Relaxed structures from a DFT study of Ti on In's site at the coherent twin boundary on (111) in InP (F-43m); a rotation twin

They can include metastable forms, forms that only their symmetry keeps from distorting, and reference structures, such as a clean host or a free molecule. Many lattices were held, and may come from another functional. Learned potentials proposed many of the starting structures, and made any amorphous part.

A periodic cell with the fault and a point defect at one site (119 In, 120 P and 1 Ti atoms, charge +1), relaxed in r2SCAN:
240
Lattice="12.6145 -7.283 0 0 14.566 0 0 0 34.3467" pbc="T T T"
In 6.317 -3.647 -0.003
In 10.534 -3.644 0.004
In 4.192 -0.017 0.004
In 2.081 3.639 0.004
In 6.298 3.636 -0.003
In 10.504 3.662 0.004
In 0 7.294 -0.003
In 8.423 7.266 0.004
In 2.111 10.944 0.004
P 0.001 0 2.408
P 6.305 -3.64 2.566
P 10.506 -3.644 2.568
P 4.206 0.007 2.568
P 8.41 0 2.565
P 2.109 3.638 2.569
P 6.311 3.643 2.566
P 10.518 3.638 2.568
P 0 7.28 2.566
P 4.205 7.283 2.565
P 8.41 7.289 2.568
P 2.097 10.921 2.568
In 8.402 -4.851 3.436
In 2.108 -1.217 3.405
In 6.31 -1.215 3.431
In 10.512 -1.211 3.431
In 0 2.433 3.405
In 4.213 2.432 3.437
In 8.408 2.426 3.431
In 2.103 6.072 3.431
In 6.305 6.068 3.431
In 10.508 6.066 3.405
In 0.001 9.702 3.437
In 4.207 9.709 3.431
P 8.408 -4.854 6.001
P 2.089 -1.206 5.973
P 6.306 -1.211 5.998
P 10.51 -1.217 5.998
P 0 2.412 5.973
P 4.208 2.429 6.001
P 8.414 2.428 5.998
P 2.105 6.066 5.998
P 6.309 6.072 5.998
P 10.526 6.077 5.973
P 0 9.708 6.001
P 4.201 9.711 5.998
In 10.511 -6.068 6.862
In 4.198 -2.423 6.851
In 8.407 -2.427 6.868
In 2.105 1.215 6.861
In 6.31 1.216 6.868
In 10.513 1.211 6.868
In 0 4.847 6.851
In 4.208 4.856 6.868
In 8.417 4.86 6.851
In 2.102 8.494 6.868
In 6.305 8.499 6.868
In 0.001 12.136 6.862
P 10.513 -6.069 9.437
P 4.2 -2.425 9.43
P 8.408 -2.427 9.443
P 2.102 1.214 9.437
P 6.309 1.215 9.443
P 10.513 1.212 9.443
P 0 4.85 9.43
P 4.207 4.856 9.443
P 8.415 4.858 9.43
P 2.102 8.496 9.443
P 6.306 8.498 9.443
P 0 12.139 9.437
In 8.41 -4.856 10.301
In 2.102 -1.213 10.301
In 6.304 -1.214 10.299
In 10.514 -1.217 10.299
In 0 2.427 10.301
In 4.205 2.427 10.301
In 8.411 2.431 10.299
In 2.101 6.066 10.299
In 6.311 6.069 10.299
In 10.513 6.07 10.301
In 0 9.711 10.301
In 4.203 9.714 10.299
P 8.411 -4.856 12.872
P 2.103 -1.214 12.872
P 6.306 -1.214 12.871
P 10.514 -1.215 12.871
P 0 2.428 12.872
P 4.204 2.427 12.872
P 8.41 2.429 12.871
P 2.101 6.068 12.871
P 6.309 6.068 12.871
P 10.513 6.069 12.872
P 0 9.712 12.872
P 4.205 9.712 12.871
In 6.308 -3.642 13.732
In 10.512 -3.642 13.733
In 0 0 13.733
In 4.205 0 13.733
In 8.41 0 13.729
In 2.102 3.641 13.733
In 6.307 3.641 13.732
In 10.512 3.642 13.733
In 0 7.284 13.732
In 4.205 7.283 13.729
In 8.41 7.283 13.733
In 2.103 10.925 13.733
P 6.308 -3.642 16.307
P 10.512 -3.641 16.307
P 0 0 16.307
P 4.205 0 16.307
P 8.41 0 16.304
P 2.103 3.642 16.307
P 6.307 3.641 16.307
P 10.512 3.641 16.307
P 0 7.283 16.307
P 4.205 7.283 16.304
P 8.41 7.283 16.307
P 2.103 10.924 16.307
In 10.512 -6.069 17.165
In 4.205 -2.428 17.165
In 8.41 -2.427 17.165
In 2.102 1.214 17.165
In 6.308 1.213 17.165
In 10.512 1.214 17.165
In 0 4.856 17.165
In 4.205 4.856 17.165
In 8.409 4.855 17.165
In 2.103 8.496 17.165
In 6.307 8.496 17.165
In 0 12.138 17.165
P 10.512 -6.069 19.742
P 4.205 -2.428 19.742
P 8.41 -2.427 19.743
P 2.102 1.214 19.742
P 6.308 1.213 19.743
P 10.511 1.214 19.743
P 0 4.855 19.742
P 4.205 4.856 19.743
P 8.41 4.855 19.742
P 2.103 8.497 19.743
P 6.307 8.496 19.743
P 0 12.138 19.742
In 8.41 -4.855 20.596
In 2.103 -1.214 20.597
In 6.307 -1.215 20.598
In 10.513 -1.214 20.598
In 0 2.428 20.597
In 4.205 2.428 20.596
In 8.409 2.428 20.598
In 2.102 6.069 20.599
In 6.308 6.068 20.598
In 10.512 6.069 20.597
In 0 9.711 20.596
In 4.205 9.711 20.598
P 8.411 -4.856 23.175
P 2.103 -1.214 23.176
P 6.307 -1.216 23.178
P 10.514 -1.214 23.178
P 0 2.428 23.176
P 4.204 2.427 23.175
P 8.408 2.429 23.178
P 2.1 6.069 23.178
P 6.308 6.067 23.178
P 10.512 6.069 23.176
P 0 9.712 23.175
P 4.206 9.712 23.178
In 6.311 -3.644 24.037
In 10.512 -3.642 24.033
In 0 0 24.03
In 4.204 0 24.033
In 8.41 0 24.029
In 2.102 3.641 24.033
In 6.303 3.639 24.037
In 10.512 3.641 24.033
In 0 7.287 24.037
In 4.205 7.283 24.029
In 8.41 7.283 24.033
In 2.102 10.924 24.033
P 6.317 -3.647 26.627
P 10.513 -3.639 26.623
P 0 0 26.619
P 4.207 -0.002 26.622
P 8.41 0 26.615
P 2.101 3.644 26.623
P 6.297 3.636 26.627
P 10.51 3.641 26.622
P 0 7.295 26.627
P 4.205 7.283 26.616
P 8.408 7.281 26.623
P 2.105 10.924 26.622
In 8.421 -4.862 27.482
In 2.103 -1.214 27.464
In 6.312 -1.217 27.467
In 10.513 -1.209 27.467
In 0 2.427 27.465
In 4.194 2.421 27.482
In 8.405 2.426 27.467
In 2.102 6.074 27.467
In 6.303 6.066 27.467
In 10.513 6.069 27.465
In 0 9.723 27.482
In 4.21 9.709 27.467
P 6.315 -1.219 30.047
P 10.513 -1.205 30.047
P 8.402 2.424 30.047
P 2.102 6.078 30.047
P 6.3 6.064 30.048
P 4.213 9.707 30.047
P 8.427 -4.865 30.072
P 2.109 -1.218 30.051
P 0 2.435 30.051
P 4.188 2.418 30.072
P 10.505 6.066 30.051
P 0 9.73 30.072
In 10.534 -6.082 30.909
In 4.216 -2.434 30.895
In 8.419 -2.428 30.903
In 2.08 1.201 30.907
In 6.303 1.206 30.903
In 10.508 1.222 30.903
In 8.399 4.849 30.895
In 0 4.867 30.895
In 4.196 4.855 30.903
In 2.107 8.505 30.903
In 6.312 8.49 30.903
In 0 12.164 30.907
P 10.638 -6.142 33.536
P 4.212 -2.431 33.473
P 8.426 -2.441 33.481
P 1.978 1.142 33.535
P 6.287 1.206 33.481
P 10.516 1.235 33.481
P 4.188 4.842 33.481
P 0 4.863 33.473
P 8.403 4.852 33.473
P 2.099 8.518 33.481
P 6.328 8.489 33.481
P 0 12.283 33.535
Ti 0.001 0 34.339
In 8.41 0 34.342
In 4.205 7.283 34.342
